Relaxed structures: Fm-3m CoSi2(111) on R3m Sb2TeSe2(0001)

9 cells of CoSi2(111) on 7 of Sb2TeSe2(0001), with [1-10] along [41-50]; the film is strained by −3.3% and −3.3% in the plane and +3.0% along its normal. The learned potential PET-MAD placed the film on the substrate, for up to three pairs of terminations. DFT then relaxed up to 6 Å on each side of the interface, with the rest of the substrate held and the rest of the film rigid, and the same atoms of each slab alone.

The interface (36 Co, 42 Sb, 42 Se, 72 Si and 21 Te atoms), relaxed in r2SCAN+rVV10:
213
Lattice="-2.0567 10.6871 0 -8.227 -7.1247 0 0 0 56" pbc="T T F"
Se -8.222 -4.75 7.609
Se -6.165 -1.188 7.609
Se -2.052 -1.188 7.609
Se -8.222 2.375 7.609
Se -4.108 2.375 7.609
Se -6.165 5.937 7.609
Se -2.052 5.937 7.609
Sb -6.168 -3.563 9.104
Sb -8.225 0 9.104
Sb -4.111 0 9.104
Sb -10.281 3.562 9.104
Sb -6.168 3.562 9.104
Sb -2.054 3.562 9.104
Sb -4.111 7.124 9.104
Se -8.221 -2.372 10.935
Se -4.108 -2.373 10.935
Se -6.165 1.19 10.935
Se -2.051 1.19 10.935
Se -8.221 4.752 10.935
Se -4.108 4.752 10.935
Se -2.051 8.315 10.935
Sb -8.227 -4.75 12.784
Sb -6.17 -1.188 12.784
Sb -2.057 -1.188 12.784
Sb -8.227 2.375 12.784
Sb -4.114 2.375 12.784
Sb -6.17 5.937 12.784
Sb -2.057 5.937 12.784
Te -6.17 -3.562 14.553
Te -8.227 0 14.553
Te -4.114 0 14.553
Te 0 0 14.553
Te -6.17 3.562 14.553
Te -2.057 3.562 14.553
Te -4.114 7.125 14.553
Se -8.227 -2.375 17.542
Se -4.114 -2.375 17.542
Se -6.17 1.187 17.542
Se -2.057 1.188 17.542
Se -8.227 4.75 17.542
Se -4.114 4.75 17.542
Se -2.057 8.312 17.542
Sb -8.227 -4.75 19.048
Sb -6.17 -1.188 19.048
Sb -2.057 -1.188 19.048
Sb -8.227 2.375 19.048
Sb -4.114 2.375 19.048
Sb -6.17 5.937 19.048
Sb -2.057 5.937 19.048
Se -6.17 -3.562 20.855
Se -8.227 0 20.855
Se -4.114 0 20.855
Se 0 0 20.855
Se -6.17 3.562 20.855
Se -2.057 3.562 20.855
Se -4.114 7.125 20.855
Sb -8.227 -2.375 22.703
Sb -4.114 -2.375 22.703
Sb -6.17 1.187 22.703
Sb -2.057 1.188 22.703
Sb -8.227 4.75 22.703
Sb -4.114 4.75 22.703
Sb -2.057 8.312 22.703
Te -8.227 -4.75 24.472
Te -6.17 -1.188 24.472
Te -2.057 -1.188 24.472
Te -8.227 2.375 24.472
Te -4.114 2.375 24.472
Te -6.17 5.937 24.472
Te -2.057 5.937 24.472
Se -6.17 -3.562 27.46
Se -8.227 0 27.46
Se -4.114 0 27.46
Se 0 0 27.46
Se -6.17 3.562 27.46
Se -2.057 3.562 27.46
Se -4.114 7.125 27.46
Sb -8.227 -2.375 28.967
Sb -4.114 -2.375 28.967
Sb -6.17 1.187 28.967
Sb -2.057 1.188 28.967
Sb -8.227 4.75 28.967
Sb -4.114 4.75 28.967
Sb -2.057 8.312 28.967
Se -8.231 -4.762 30.818
Se -6.18 -1.185 30.76
Se -2.05 -1.18 30.774
Se -8.229 2.372 30.805
Se -4.122 2.382 30.831
Se -6.168 5.929 30.762
Se -2.049 5.941 30.822
Sb -8.227 -0.007 32.64
Sb -0.015 0.003 32.638
Sb -6.165 3.574 32.644
Sb -6.187 -3.573 32.672
Sb -4.121 0.024 32.661
Sb -2.059 3.561 32.658
Sb -4.096 7.117 32.659
Te -6.144 1.207 34.445
Te -2.07 1.175 34.441
Te -4.115 4.757 34.441
Te -2.054 8.277 34.442
Te -8.209 -2.381 34.45
Te -4.112 -2.38 34.455
Te -8.258 4.768 34.452
Si -4.104 -2.475 37.45
Si -6.835 -4.852 37.49
Si -7.535 -1.301 37.49
Si -1.365 -0.092 37.497
Si -4.791 1.082 37.491
Si -8.213 2.272 37.519
Si -2.044 3.462 37.511
Si -5.461 4.651 37.493
Si -2.735 7.029 37.5
Co -6.152 -2.88 38.24
Co -3.423 -0.507 38.237
Co -0.662 1.88 38.24
Co -4.103 3.051 38.238
Co -1.371 5.443 38.242
Co -4.794 6.635 38.24
Co -6.854 0.67 38.252
Co -7.514 4.245 38.254
Co -2.051 9.012 38.253
Si -8.214 -3.258 39.094
Si -5.472 -0.9 39.1
Si -8.912 0.297 39.102
Si -2.722 1.475 39.092
Si -6.154 2.654 39.1
Si -9.576 3.864 39.101
Si -3.428 5.042 39.094
Si -6.842 6.231 39.102
Si -4.105 8.61 39.101
Si -4.094 3.075 40.55
Si -6.153 -2.859 40.554
Si -3.411 -0.483 40.552
Si -6.842 0.698 40.559
Si -0.664 1.897 40.55
Si -7.518 4.266 40.56
Si -1.361 5.456 40.552
Si -4.783 6.645 40.553
Si -2.041 9.022 40.56
Co -8.213 -3.252 41.409
Co -5.467 -0.885 41.414
Co -8.902 0.304 41.413
Co -2.721 1.491 41.407
Co -6.151 2.673 41.413
Co -9.58 3.872 41.413
Co -3.418 5.051 41.408
Co -6.84 6.243 41.415
Co -4.099 8.618 41.414
Si -6.844 -4.842 42.265
Si -4.099 -2.473 42.264
Si -7.528 -1.282 42.265
Si -1.355 -0.097 42.267
Si -4.78 1.088 42.266
Si -8.213 2.278 42.264
Si -2.045 3.466 42.266
Si -5.474 4.65 42.266
Si -2.732 7.025 42.265
Si -8.198 -3.222 43.728
Si -5.456 -0.847 43.728
Si -8.884 0.341 43.728
Si -2.714 1.528 43.728
Si -6.142 2.716 43.728
Si -9.57 3.903 43.728
Si -3.4 5.091 43.728
Si -6.827 6.278 43.728
Si -4.085 8.653 43.728
Co -6.829 -4.805 44.573
Co -4.087 -2.43 44.573
Co -7.515 -1.242 44.573
Co -1.344 -0.055 44.573
Co -4.772 1.133 44.573
Co -8.2 2.32 44.573
Co -2.03 3.507 44.573
Co -5.458 4.695 44.573
Co -2.716 7.07 44.573
Si -6.142 -2.826 45.413
Si -3.399 -0.451 45.413
Si -6.827 0.736 45.413
Si -0.657 1.924 45.413
Si -4.085 3.111 45.413
Si -7.513 4.299 45.413
Si -1.343 5.486 45.413
Si -4.771 6.674 45.413
Si -2.028 9.049 45.413
Si -6.827 -4.807 46.871
Si -4.085 -2.432 46.871
Si -7.513 -1.245 46.871
Si -1.342 -0.057 46.871
Si -4.77 1.13 46.871
Si -8.198 2.318 46.871
Si -2.028 3.505 46.871
Si -5.456 4.693 46.871
Si -2.714 7.068 46.871
Co -6.142 -2.829 47.733
Co -3.4 -0.454 47.733
Co -6.828 0.733 47.733
Co -0.658 1.92 47.733
Co -4.085 3.108 47.733
Co -7.513 4.295 47.733
Co -1.343 5.483 47.733
Co -4.771 6.67 47.733
Co -2.029 9.045 47.733
Si -8.199 -3.222 48.411
Si -5.457 -0.847 48.411
Si -8.885 0.34 48.411
Si -2.715 1.528 48.411
Si -6.143 2.715 48.411
Si -9.571 3.902 48.411
Si -3.4 5.09 48.411
Si -6.828 6.277 48.411
Si -4.086 8.652 48.411

The strained slab of Fm-3m CoSi2(111) alone (36 Co and 72 Si atoms), relaxed in r2SCAN+rVV10:
108
Lattice="-2.0567 10.6871 0 -8.227 -7.1247 0 0 0 24" pbc="T T F"
Si -6.855 -4.887 6.479
Si -4.112 -2.512 6.479
Si -7.54 -1.325 6.479
Si -1.37 -0.137 6.479
Si -4.798 1.05 6.479
Si -8.226 2.238 6.479
Si -2.055 3.425 6.479
Si -5.483 4.613 6.479
Si -2.741 6.988 6.479
Co -6.17 -2.912 7.227
Co -3.428 -0.537 7.227
Co -6.856 0.651 7.227
Co -0.686 1.838 7.227
Co -4.114 3.026 7.227
Co -7.541 4.213 7.227
Co -1.371 5.401 7.227
Co -4.799 6.588 7.227
Co -2.057 8.963 7.227
Si -8.226 -3.304 8.093
Si -5.484 -0.929 8.093
Si -8.911 0.258 8.093
Si -2.741 1.446 8.093
Si -6.169 2.633 8.093
Si -9.597 3.821 8.093
Si -3.427 5.008 8.093
Si -6.855 6.196 8.093
Si -4.112 8.571 8.093
Si -6.164 -2.894 9.54
Si -3.422 -0.519 9.54
Si -6.85 0.668 9.54
Si -0.68 1.855 9.54
Si -4.107 3.043 9.54
Si -7.535 4.23 9.54
Si -1.365 5.418 9.54
Si -4.793 6.605 9.54
Si -2.051 8.98 9.54
Co -8.223 -3.295 10.407
Co -5.48 -0.92 10.407
Co -8.908 0.268 10.407
Co -2.738 1.455 10.407
Co -6.166 2.643 10.407
Co -9.594 3.83 10.407
Co -3.424 5.017 10.407
Co -6.851 6.205 10.407
Co -4.109 8.58 10.407
Si -6.854 -4.885 11.269
Si -4.112 -2.51 11.269
Si -7.539 -1.323 11.269
Si -1.369 -0.135 11.268
Si -4.797 1.052 11.268
Si -8.225 2.24 11.269
Si -2.055 3.427 11.269
Si -5.483 4.614 11.268
Si -2.74 6.989 11.268
Si -8.212 -3.265 12.728
Si -5.469 -0.89 12.728
Si -8.897 0.297 12.728
Si -2.727 1.485 12.728
Si -6.155 2.672 12.728
Si -9.583 3.86 12.728
Si -3.413 5.047 12.728
Si -6.84 6.234 12.728
Si -4.098 8.609 12.728
Co -6.842 -4.848 13.573
Co -4.1 -2.473 13.573
Co -7.528 -1.286 13.573
Co -1.358 -0.098 13.573
Co -4.785 1.089 13.573
Co -8.213 2.277 13.573
Co -2.043 3.464 13.573
Co -5.471 4.651 13.573
Co -2.729 7.026 13.573
Si -6.155 -2.869 14.413
Si -3.413 -0.494 14.413
Si -6.841 0.693 14.413
Si -0.67 1.881 14.413
Si -4.098 3.068 14.413
Si -7.526 4.255 14.413
Si -1.356 5.443 14.413
Si -4.784 6.63 14.413
Si -2.042 9.005 14.413
Si -6.84 -4.851 15.871
Si -4.098 -2.476 15.871
Si -7.526 -1.288 15.871
Si -1.356 -0.101 15.871
Si -4.784 1.087 15.871
Si -8.211 2.274 15.871
Si -2.041 3.462 15.871
Si -5.469 4.649 15.871
Si -2.727 7.024 15.871
Co -6.155 -2.873 16.732
Co -3.413 -0.498 16.732
Co -6.841 0.69 16.732
Co -0.671 1.877 16.732
Co -4.099 3.065 16.732
Co -7.527 4.252 16.732
Co -1.356 5.439 16.732
Co -4.784 6.627 16.732
Co -2.042 9.002 16.732
Si -8.213 -3.266 17.41
Si -5.47 -0.891 17.41
Si -8.898 0.297 17.41
Si -2.728 1.484 17.41
Si -6.156 2.672 17.41
Si -9.584 3.859 17.41
Si -3.414 5.046 17.41
Si -6.841 6.234 17.41
Si -4.099 8.609 17.41
